Relaxed structures: I4/mmm Ba4As2O(101) on P-3m1 BaMg2As2(0001)

3 cells of Ba4As2O(101) on 8 of BaMg2As2(0001), with [13-1] along [5-4-10]; the film is strained by +0.4% and −0.7% in the plane and +0.3% along its normal. The learned potential PET-MAD placed the film on the substrate, for up to three pairs of terminations. DFT then relaxed up to 6 Å on each side of the interface, with the rest of the substrate held and the rest of the film rigid, and the same atoms of each slab alone.

The interface (78 As, 84 Ba, 48 Mg and 15 O atoms), relaxed in r2SCAN+rVV10:
225
Lattice="-2.234 11.6083 0 -11.1701 -3.8694 0 0 0 60.48" pbc="T T F"
Mg -8.94 -2.578 7.004
Mg -11.175 1.292 7.004
Mg -6.706 1.292 7.004
Mg -2.239 1.292 7.004
Mg -8.94 5.161 7.004
Mg -4.473 5.161 7.004
Mg -6.706 9.03 7.004
Mg -2.239 9.03 7.004
As -11.173 -1.29 7.581
As -6.705 -1.29 7.581
As -8.939 2.58 7.581
As -4.471 2.58 7.581
As -11.173 6.449 7.581
As -6.705 6.449 7.581
As -2.237 6.449 7.581
As -4.471 10.319 7.581
Ba -11.168 -3.865 9.778
Ba -8.934 0.005 9.778
Ba -4.466 0.005 9.778
Ba -11.168 3.874 9.778
Ba -6.7 3.874 9.778
Ba -2.232 3.874 9.778
Ba -8.934 7.744 9.778
Ba -4.466 7.744 9.778
As -8.936 -2.58 11.884
As -11.17 1.29 11.884
As -6.702 1.29 11.884
As -2.234 1.29 11.884
As -8.936 5.159 11.884
As -4.468 5.159 11.884
As -6.702 9.029 11.884
As -2.234 9.029 11.884
Mg -11.17 -1.29 12.683
Mg -6.702 -1.29 12.683
Mg -8.936 2.58 12.683
Mg -4.468 2.58 12.683
Mg -11.17 6.449 12.683
Mg -6.702 6.449 12.683
Mg -2.234 6.449 12.683
Mg -4.468 10.319 12.683
Mg -8.936 -2.58 14.58
Mg -11.17 1.29 14.58
Mg -6.702 1.29 14.58
Mg -2.234 1.29 14.58
Mg -8.936 5.159 14.58
Mg -4.468 5.159 14.58
Mg -6.702 9.029 14.58
Mg -2.234 9.029 14.58
As -11.17 -1.29 15.378
As -6.702 -1.29 15.378
As -8.936 2.58 15.378
As -4.468 2.58 15.378
As -11.17 6.449 15.378
As -6.702 6.449 15.378
As -2.234 6.449 15.378
As -4.468 10.319 15.378
Ba -8.936 0 17.495
Ba -4.468 0 17.495
Ba 0 0 17.495
Ba -11.17 3.869 17.495
Ba -6.702 3.869 17.495
Ba -2.234 3.869 17.495
Ba -8.936 7.739 17.495
Ba -4.468 7.739 17.495
As -8.936 -2.58 19.613
As -11.17 1.29 19.613
As -6.702 1.29 19.613
As -2.234 1.29 19.613
As -8.936 5.159 19.613
As -4.468 5.159 19.613
As -6.702 9.029 19.613
As -2.234 9.029 19.613
Mg -11.17 -1.29 20.411
Mg -6.702 -1.29 20.411
Mg -8.936 2.58 20.411
Mg -4.468 2.58 20.411
Mg -11.17 6.449 20.411
Mg -6.702 6.449 20.411
Mg -2.234 6.449 20.411
Mg -4.468 10.319 20.411
Mg -8.936 -2.58 22.309
Mg -11.17 1.29 22.309
Mg -6.702 1.29 22.309
Mg -2.234 1.29 22.309
Mg -8.936 5.159 22.309
Mg -4.468 5.159 22.309
Mg -6.702 9.029 22.309
Mg -2.234 9.029 22.309
As -11.17 -1.29 23.107
As -6.702 -1.29 23.107
As -8.936 2.58 23.107
As -4.468 2.58 23.107
As -11.17 6.449 23.107
As -6.702 6.449 23.107
As -2.234 6.449 23.107
As -4.468 10.319 23.107
Ba -2.24 4.008 25.1
Ba -2.266 11.595 25.071
Ba -4.461 -0.059 25.154
Ba -11.017 3.837 25.171
Ba -4.585 7.661 25.164
Ba -8.781 -0.01 25.43
Ba -6.771 3.955 25.358
Ba -9.003 7.767 25.456
As -2.228 8.946 26.563
As -11.151 1.239 27.399
Mg -11.406 -1.41 27.524
As -6.496 1.462 27.507
As -6.596 8.949 27.499
As -9.18 -2.642 27.556
As -2.33 1.003 27.589
As -9.108 5.238 27.68
As -4.363 5.315 27.686
Mg -4.241 2.751 27.784
Mg -1.956 6.84 28.025
Mg -11.764 6.352 28.07
Mg -4.102 9.521 28.245
Mg -8.921 2.585 28.463
Mg -4.635 -0.216 28.619
Mg -6.765 6.381 28.605
Ba -8.992 8.949 29.89
As -2.247 8.871 30.238
Ba -10.495 -0.28 30.388
Ba -3.784 6.077 30.788
Ba -5.898 2.802 30.866
Ba -1.405 0.445 30.953
Ba -10.03 5.317 30.954
As -9.028 2.281 31.134
As -4.778 -0.321 31.153
As -6.905 6.357 31.5
As -2.149 3.682 32.222
As -9.115 -2.679 32.272
Ba -5.506 9.09 33.029
Ba -7.419 0.051 33.177
Ba -11.644 2.498 33.222
O -1.696 -0.381 33.493
Ba -12.796 6.227 33.463
O -10.488 4.974 33.614
Ba -3.713 1.27 33.724
O -5.976 2.545 33.653
Ba -8.012 4.072 33.718
Ba -11.199 -1.56 34.65
Ba -9.31 7.612 34.554
Ba -4.386 4.799 34.728
As -5.233 -1.374 35.547
As -9.701 1.206 35.547
As -2.999 7.655 35.547
Ba -6.34 1.844 36.203
Ba -10.809 4.423 36.203
Ba -4.106 10.872 36.203
As -2.982 2.489 36.859
As -7.45 5.068 36.859
As -11.918 7.648 36.859
Ba -8.167 -1.286 37.814
Ba -1.465 5.163 37.814
Ba -5.933 7.742 37.814
Ba -4.469 -0.076 38.671
O -6.698 1.221 38.672
Ba -8.937 2.503 38.671
O -11.166 3.801 38.672
Ba -2.235 8.952 38.671
O -4.464 10.25 38.672
Ba -0.777 1.137 39.53
Ba -5.245 3.716 39.53
Ba -9.713 6.296 39.53
As -10.429 -0.056 40.483
As -3.727 6.393 40.483
As -8.195 8.973 40.483
Ba -7.069 0.582 41.138
Ba -11.537 3.162 41.138
Ba -4.835 9.611 41.138
As -3.71 1.227 41.795
As -8.178 3.807 41.795
As -12.646 6.386 41.795
Ba -8.895 -2.548 42.75
Ba -2.193 3.901 42.75
Ba -6.661 6.481 42.75
Ba -5.198 -1.338 43.607
O -7.426 -0.04 43.608
Ba -9.666 1.242 43.607
O -11.895 2.539 43.608
Ba -2.964 7.691 43.607
O -5.192 8.988 43.608
Ba -1.505 -0.125 44.466
Ba -5.973 2.455 44.466
Ba -10.441 5.035 44.466
As -11.158 -1.317 45.419
As -4.455 5.132 45.419
As -8.924 7.712 45.419
Ba -7.797 -0.679 46.074
Ba -12.265 1.9 46.074
Ba -5.563 8.35 46.074
As -4.439 -0.034 46.731
As -8.907 2.545 46.731
As -2.204 8.994 46.731
Ba -2.921 2.64 47.686
Ba -7.389 5.219 47.686
Ba -11.857 7.799 47.686
O -8.155 -1.302 48.544
Ba -10.394 -0.02 48.543
O -1.453 5.147 48.544
Ba -3.692 6.429 48.543
O -5.921 7.727 48.544
Ba -8.16 9.009 48.543
Ba -6.711 1.208 49.34
Ba -11.179 3.788 49.34
Ba -4.477 10.237 49.34
As -0.672 1.338 50.423
As -5.14 3.918 50.423
As -9.608 6.497 50.423
Ba -8.365 -1.659 51.119
Ba -1.663 4.79 51.119
Ba -6.131 7.37 51.119
As -5.124 -1.2 51.468
As -9.592 1.38 51.468
As -2.89 7.829 51.468
Ba -3.494 1.605 52.256
Ba -7.962 4.184 52.256
Ba -12.43 6.764 52.256
O -9.058 -2.876 53.298
O -2.356 3.573 53.298
O -6.824 6.152 53.298
Ba -10.942 -0.968 53.485
Ba -4.24 5.481 53.485
Ba -8.708 8.06 53.485

The strained slab of I4/mmm Ba4As2O(101) alone (30 As, 60 Ba and 15 O atoms), relaxed in r2SCAN+rVV10:
105
Lattice="-2.234 11.6083 0 -11.1701 -3.8694 0 0 0 38.4" pbc="T T F"
Ba -10.561 -0.3 7.61
Ba -3.859 6.149 7.61
Ba -8.327 8.728 7.61
As -4.646 -0.374 8.448
Ba -1.372 0.135 8.361
As -9.114 2.206 8.448
Ba -5.84 2.714 8.361
Ba -10.308 5.294 8.361
As -2.412 8.655 8.448
As -8.993 -2.747 9.223
As -2.291 3.701 9.223
As -6.759 6.281 9.223
Ba -7.439 -0.051 10.474
Ba -11.907 2.529 10.474
Ba -5.205 8.978 10.474
O -1.49 -0.071 10.919
O -5.959 2.509 10.919
O -10.427 5.089 10.919
Ba -3.71 1.243 11.081
Ba -8.178 3.823 11.081
Ba -12.646 6.403 11.081
Ba -11.282 -1.543 11.88
Ba -4.58 4.906 11.88
Ba -9.048 7.485 11.88
As -5.229 -1.375 12.903
As -9.697 1.205 12.903
As -2.995 7.654 12.903
Ba -6.337 1.843 13.559
Ba -10.805 4.422 13.559
Ba -4.103 10.871 13.559
As -2.978 2.487 14.216
As -7.446 5.067 14.216
As -11.914 7.647 14.216
Ba -8.163 -1.287 15.17
Ba -1.461 5.162 15.17
Ba -5.929 7.741 15.17
Ba -4.465 -0.077 16.027
O -6.694 1.22 16.028
Ba -8.933 2.502 16.027
O -11.162 3.8 16.028
Ba -2.232 8.951 16.027
O -4.46 10.249 16.028
Ba -0.773 1.136 16.886
Ba -5.241 3.715 16.886
Ba -9.709 6.295 16.886
As -10.425 -0.056 17.839
As -3.723 6.393 17.839
As -8.191 8.972 17.839
Ba -7.065 0.581 18.495
Ba -11.533 3.161 18.495
Ba -4.831 9.61 18.495
As -3.706 1.226 19.151
As -8.174 3.806 19.151
As -12.642 6.385 19.151
Ba -8.891 -2.549 20.106
Ba -2.189 3.9 20.106
Ba -6.657 6.48 20.106
Ba -5.194 -1.339 20.963
O -7.423 -0.041 20.964
Ba -9.662 1.241 20.963
O -11.891 2.538 20.964
Ba -2.96 7.69 20.963
O -5.189 8.987 20.964
Ba -1.501 -0.126 21.822
Ba -5.969 2.454 21.822
Ba -10.437 5.033 21.822
As -11.154 -1.318 22.775
As -4.452 5.131 22.775
As -8.92 7.711 22.775
Ba -7.793 -0.68 23.43
Ba -12.261 1.899 23.43
Ba -5.559 8.349 23.43
As -4.435 -0.035 24.087
As -8.903 2.544 24.087
As -2.201 8.993 24.087
Ba -2.917 2.639 25.042
Ba -7.385 5.218 25.042
Ba -11.853 7.798 25.042
O -8.151 -1.303 25.9
Ba -10.39 -0.021 25.899
O -1.449 5.146 25.9
Ba -3.688 6.428 25.899
O -5.917 7.726 25.9
Ba -8.156 9.008 25.899
Ba -6.707 1.207 26.697
Ba -11.175 3.787 26.697
Ba -4.473 10.236 26.697
As -0.668 1.337 27.779
As -5.136 3.917 27.779
As -9.604 6.496 27.779
Ba -8.361 -1.66 28.476
Ba -1.659 4.789 28.476
Ba -6.127 7.369 28.476
As -5.12 -1.201 28.824
As -9.588 1.379 28.824
As -2.886 7.828 28.824
Ba -3.49 1.604 29.612
Ba -7.958 4.183 29.612
Ba -12.426 6.763 29.612
O -9.054 -2.877 30.654
O -2.352 3.572 30.654
O -6.82 6.151 30.654
Ba -10.938 -0.969 30.842
Ba -4.236 5.48 30.842
Ba -8.704 8.059 30.842

The interface (78 As, 84 Ba, 48 Mg and 15 O atoms), relaxed in r2SCAN+rVV10:
225
Lattice="-2.234 11.6083 0 -11.1701 -3.8694 0 0 0 60.48" pbc="T T F"
Mg -8.94 -2.578 6.989
Mg -11.175 1.292 6.989
Mg -6.706 1.292 6.989
Mg -2.239 1.292 6.989
Mg -8.94 5.161 6.989
Mg -4.473 5.161 6.989
Mg -6.706 9.03 6.989
Mg -2.239 9.03 6.989
As -11.173 -1.29 7.565
As -6.705 -1.29 7.565
As -8.939 2.58 7.565
As -4.471 2.58 7.565
As -11.173 6.449 7.565
As -6.705 6.449 7.565
As -2.237 6.449 7.565
As -4.471 10.319 7.565
Ba -11.168 -3.865 9.762
Ba -8.934 0.005 9.762
Ba -4.466 0.005 9.762
Ba -11.168 3.874 9.762
Ba -6.7 3.874 9.762
Ba -2.232 3.874 9.762
Ba -8.934 7.744 9.762
Ba -4.466 7.744 9.762
As -8.936 -2.58 11.868
As -11.17 1.29 11.868
As -6.702 1.29 11.868
As -2.234 1.29 11.868
As -8.936 5.159 11.868
As -4.468 5.159 11.868
As -6.702 9.029 11.868
As -2.234 9.029 11.868
Mg -11.17 -1.29 12.667
Mg -6.702 -1.29 12.667
Mg -8.936 2.58 12.667
Mg -4.468 2.58 12.667
Mg -11.17 6.449 12.667
Mg -6.702 6.449 12.667
Mg -2.234 6.449 12.667
Mg -4.468 10.319 12.667
Mg -8.936 -2.58 14.564
Mg -11.17 1.29 14.564
Mg -6.702 1.29 14.564
Mg -2.234 1.29 14.564
Mg -8.936 5.159 14.564
Mg -4.468 5.159 14.564
Mg -6.702 9.029 14.564
Mg -2.234 9.029 14.564
As -11.17 -1.29 15.363
As -6.702 -1.29 15.363
As -8.936 2.58 15.363
As -4.468 2.58 15.363
As -11.17 6.449 15.363
As -6.702 6.449 15.363
As -2.234 6.449 15.363
As -4.468 10.319 15.363
Ba -8.936 0 17.48
Ba -4.468 0 17.48
Ba 0 0 17.48
Ba -11.17 3.869 17.48
Ba -6.702 3.869 17.48
Ba -2.234 3.869 17.48
Ba -8.936 7.739 17.48
Ba -4.468 7.739 17.48
As -8.936 -2.58 19.597
As -11.17 1.29 19.597
As -6.702 1.29 19.597
As -2.234 1.29 19.597
As -8.936 5.159 19.597
As -4.468 5.159 19.597
As -6.702 9.029 19.597
As -2.234 9.029 19.597
Mg -11.17 -1.29 20.396
Mg -6.702 -1.29 20.396
Mg -8.936 2.58 20.396
Mg -4.468 2.58 20.396
Mg -11.17 6.449 20.396
Mg -6.702 6.449 20.396
Mg -2.234 6.449 20.396
Mg -4.468 10.319 20.396
Mg -8.936 -2.58 22.293
Mg -11.17 1.29 22.293
Mg -6.702 1.29 22.293
Mg -2.234 1.29 22.293
Mg -8.936 5.159 22.293
Mg -4.468 5.159 22.293
Mg -6.702 9.029 22.293
Mg -2.234 9.029 22.293
As -11.17 -1.29 23.091
As -6.702 -1.29 23.091
As -8.936 2.58 23.091
As -4.468 2.58 23.091
As -11.17 6.449 23.091
As -6.702 6.449 23.091
As -2.234 6.449 23.091
As -4.468 10.319 23.091
Ba -2.209 3.844 25.059
Ba -11.093 3.916 25.098
Ba -0.07 0.076 25.204
Ba -8.801 7.754 25.23
Ba -4.52 7.815 25.191
Ba -8.969 -0.058 25.27
Ba -6.611 3.844 25.325
Ba -4.553 0.045 25.36
As -8.886 -2.792 27.053
As -4.215 5.157 27.323
As -2.309 9.176 27.324
As -8.774 5.242 27.439
As -6.865 1.185 27.539
As -11.137 1.427 27.471
As -2.394 1.441 27.548
Mg -2.143 6.713 27.675
As -6.679 9.164 27.691
Mg -11.165 6.329 27.775
Mg -8.9 2.714 28.042
Mg -4.427 10.55 28.14
Mg -7.041 -1.367 28.274
Mg -6.298 6.533 28.275
Mg -2.02 3.836 28.427
Mg -4.764 1.937 28.912
Ba -10.47 -1.591 29.507
O -7.831 -1.83 30.062
Ba -8.752 7.535 30.091
O -6.256 6.683 30.222
O -1.714 4.241 30.26
Ba -4.05 5.285 30.591
Ba -11.458 2.273 31.202
Ba -5.141 8.798 31.324
Ba -7.073 -0.092 31.601
As -5.231 2.508 31.576
As -0.98 -0.264 32.106
Ba -2.043 2.719 32.242
As -10.157 5.095 32.191
Ba -7.022 5.254 32.251
Ba -11.226 8.26 32.438
As -9.995 -0.042 33.19
As -7.767 8.98 33.268
As -3.301 6.456 33.429
Ba -12.887 5.262 34.151
Ba -3.793 0.032 34.284
Ba -8.644 2.723 34.443
O -7.12 4.866 34.844
O -2.602 2.39 34.886
Ba -4.719 3.847 34.854
Ba -11.408 -2.517 35.023
Ba -9.146 6.542 34.989
O -11.37 7.872 34.951
Ba -7.785 -1.38 35.834
Ba -1.083 5.069 35.834
Ba -5.551 7.649 35.834
As -6.225 1.273 36.787
As -10.693 3.853 36.787
As -3.991 10.302 36.787
Ba -2.885 1.923 37.443
Ba -7.353 4.502 37.443
Ba -11.821 7.082 37.443
As -10.708 -1.295 38.099
As -4.006 5.154 38.099
As -8.474 7.733 38.099
Ba -4.683 -1.224 39.054
Ba -9.151 1.356 39.054
Ba -2.449 7.805 39.054
Ba -1.016 0.003 39.911
O -3.246 1.302 39.912
Ba -5.484 2.583 39.911
O -7.714 3.881 39.912
Ba -9.951 5.163 39.911
O -12.182 6.461 39.912
Ba -8.513 -2.641 40.77
Ba -1.811 3.808 40.77
Ba -6.279 6.387 40.77
As -6.954 0.012 41.723
As -11.422 2.591 41.723
As -4.72 9.04 41.723
Ba -3.613 0.661 42.379
Ba -8.082 3.241 42.379
Ba -12.549 5.821 42.379
As -0.266 1.313 43.035
As -4.734 3.892 43.035
As -9.202 6.472 43.035
Ba -9.879 0.094 43.99
Ba -3.177 6.543 43.99
Ba -7.645 9.123 43.99
O -3.974 0.04 44.848
Ba -6.212 1.322 44.847
O -8.442 2.62 44.848
Ba -10.68 3.901 44.847
O -12.91 5.199 44.848
Ba -3.978 10.35 44.847
Ba -2.539 2.546 45.706
Ba -7.008 5.126 45.706
Ba -11.476 7.705 45.706
As -7.682 -1.25 46.659
As -12.15 1.33 46.659
As -5.448 7.779 46.659
Ba -4.342 -0.6 47.314
Ba -8.81 1.979 47.314
Ba -2.108 8.428 47.314
As -0.995 0.051 47.971
As -5.463 2.631 47.971
As -9.931 5.21 47.971
Ba -10.581 -1.079 49.014
Ba -3.878 5.37 49.014
Ba -8.346 7.95 49.014
Ba -6.961 0.029 49.764
Ba -11.429 2.608 49.764
Ba -4.726 9.057 49.764
O -4.745 -1.297 49.955
O -9.213 1.283 49.955
O -2.511 7.732 49.955
Ba -3.223 1.342 50.41
Ba -7.691 3.922 50.41
Ba -12.159 6.501 50.41
As -8.382 -2.442 51.661
As -1.68 4.007 51.661
As -6.148 6.587 51.661
As -6.027 1.64 52.388
As -10.496 4.22 52.388
As -3.793 10.669 52.388
Ba -4.836 -1.452 52.522
Ba -9.304 1.128 52.522
Ba -2.602 7.576 52.522
Ba -11.296 -2.323 53.314
Ba -4.594 4.126 53.314
Ba -9.062 6.705 53.314

The strained slab of I4/mmm Ba4As2O(101) alone (30 As, 60 Ba and 15 O atoms), relaxed in r2SCAN+rVV10:
105
Lattice="-2.234 11.6083 0 -11.1701 -3.8694 0 0 0 38.4" pbc="T T F"
Ba -10.75 -1.466 7.603
Ba -4.047 4.985 7.605
Ba -8.517 7.563 7.604
O -8.168 -2.172 7.735
O -1.465 4.277 7.735
O -5.934 6.858 7.736
Ba -7.041 -0.204 8.813
Ba -11.508 2.375 8.813
Ba -4.807 8.825 8.813
As -0.959 0.016 9.631
As -5.427 2.596 9.632
As -9.896 5.175 9.632
Ba -2.18 3.061 9.941
Ba -6.65 5.641 9.941
Ba -11.117 8.221 9.941
As -9.868 0.055 10.582
As -3.166 6.505 10.581
As -7.635 9.085 10.582
Ba -3.863 0.147 11.688
Ba -8.33 2.726 11.689
Ba -12.799 5.306 11.688
Ba -11.299 -2.417 12.532
O -2.271 2.9 12.537
Ba -4.596 4.033 12.531
O -6.739 5.479 12.537
Ba -9.065 6.612 12.532
O -11.208 8.059 12.537
Ba -7.661 -1.26 13.348
Ba -12.129 1.319 13.348
Ba -5.427 7.768 13.348
As -6.102 1.393 14.301
As -10.57 3.972 14.301
As -3.867 10.421 14.301
Ba -2.761 2.042 14.956
Ba -7.229 4.622 14.956
Ba -11.697 7.201 14.956
As -10.584 -1.176 15.613
As -3.882 5.273 15.613
As -8.35 7.853 15.613
Ba -4.559 -1.104 16.567
Ba -9.027 1.475 16.567
Ba -2.325 7.924 16.567
Ba -0.892 0.123 17.425
O -3.122 1.421 17.426
Ba -5.36 2.703 17.425
O -7.59 4.001 17.426
Ba -9.828 5.282 17.425
O -12.058 6.58 17.426
Ba -8.389 -2.522 18.284
Ba -1.687 3.927 18.284
Ba -6.155 6.507 18.284
As -6.83 0.131 19.236
As -11.298 2.711 19.236
As -4.596 9.16 19.236
Ba -3.49 0.781 19.892
Ba -7.958 3.36 19.892
Ba -12.426 5.94 19.892
As -11.313 -2.437 20.549
As -4.611 4.012 20.549
As -9.079 6.591 20.549
Ba -9.755 0.214 21.503
Ba -3.053 6.663 21.503
Ba -7.521 9.242 21.503
O -3.85 0.16 22.362
Ba -6.088 1.441 22.361
O -8.318 2.739 22.362
Ba -10.556 4.021 22.361
O -12.786 5.319 22.362
Ba -3.854 10.47 22.361
Ba -2.416 2.666 23.219
Ba -6.884 5.245 23.219
Ba -11.352 7.825 23.219
As -7.558 -1.13 24.172
As -12.026 1.449 24.172
As -5.324 7.898 24.172
Ba -4.218 -0.481 24.828
Ba -8.686 2.099 24.828
Ba -1.984 8.548 24.828
As -0.871 0.171 25.485
As -5.339 2.75 25.485
As -9.807 5.33 25.485
Ba -10.457 -0.959 26.528
Ba -3.755 5.49 26.528
Ba -8.223 8.069 26.528
Ba -6.837 0.148 27.277
Ba -11.305 2.728 27.277
Ba -4.603 9.177 27.277
O -4.621 -1.177 27.469
O -9.089 1.402 27.469
O -2.387 7.851 27.469
Ba -3.099 1.462 27.924
Ba -7.567 4.041 27.924
Ba -12.035 6.621 27.924
As -8.258 -2.322 29.174
As -1.556 4.127 29.174
As -6.024 6.706 29.174
As -5.904 1.76 29.901
As -10.372 4.34 29.901
As -3.67 10.789 29.901
Ba -4.712 -1.333 30.035
Ba -9.18 1.247 30.035
Ba -2.478 7.696 30.035
Ba -11.173 -2.204 30.827
Ba -4.471 4.245 30.827
Ba -8.939 6.825 30.827
